Relaxed structures: Fm-3m Rh(100) on Fm-3m Cu(100)

8 cells of Rh(100) on 9 of Cu(100), with [010] along [011]; the film is strained by −0.2% and −0.2% in the plane and +0.3% along its normal. The learned potential PET-MAD placed the film on the substrate, for up to three pairs of terminations. DFT then relaxed up to 6 Å on each side of the interface, with the rest of the substrate held and the rest of the film rigid, and the same atoms of each slab alone.

The strained slab of Fm-3m Rh(100) alone (Rh56), relaxed in r2SCAN+rVV10:
56
Lattice="7.5718 0 0 0 7.5718 0 0 0 25.6" pbc="T T F"
Rh 0.018 0 7.181
Rh 3.803 0 7.181
Rh 1.91 1.893 7.181
Rh 5.697 1.893 7.181
Rh 0.018 3.786 7.181
Rh 3.803 3.786 7.181
Rh 1.91 5.679 7.181
Rh 5.697 5.68 7.181
Rh 1.91 0 9.008
Rh 5.696 0 9.008
Rh 0.017 1.893 9.008
Rh 3.803 1.893 9.007
Rh 1.91 3.786 9.007
Rh 5.696 3.786 9.007
Rh 0.018 5.679 9.008
Rh 3.803 5.679 9.007
Rh 0.017 0.001 10.909
Rh 3.803 0.001 10.909
Rh 1.91 1.894 10.909
Rh 5.696 1.893 10.909
Rh 0.017 3.786 10.909
Rh 3.803 3.786 10.909
Rh 1.91 5.679 10.909
Rh 5.696 5.679 10.909
Rh 1.91 0.001 12.8
Rh 5.696 0.001 12.8
Rh 0.018 1.894 12.8
Rh 3.803 1.894 12.8
Rh 1.91 3.787 12.8
Rh 5.696 3.787 12.8
Rh 0.018 5.679 12.8
Rh 3.803 5.679 12.8
Rh 0.017 0.001 14.697
Rh 3.803 0.001 14.697
Rh 1.91 1.894 14.697
Rh 5.696 1.894 14.697
Rh 0.017 3.787 14.697
Rh 3.803 3.787 14.697
Rh 1.91 5.68 14.697
Rh 5.696 5.68 14.697
Rh 1.91 -0.001 16.594
Rh 5.696 -0.001 16.594
Rh 0.017 1.892 16.594
Rh 3.803 1.892 16.594
Rh 1.91 3.785 16.594
Rh 5.696 3.785 16.594
Rh 0.017 5.678 16.594
Rh 3.803 5.678 16.594
Rh 0.019 0 18.407
Rh 3.805 0 18.407
Rh 1.912 1.893 18.407
Rh 5.698 1.893 18.407
Rh 0.019 3.786 18.407
Rh 3.805 3.786 18.407
Rh 1.912 5.679 18.407
Rh 5.698 5.679 18.407
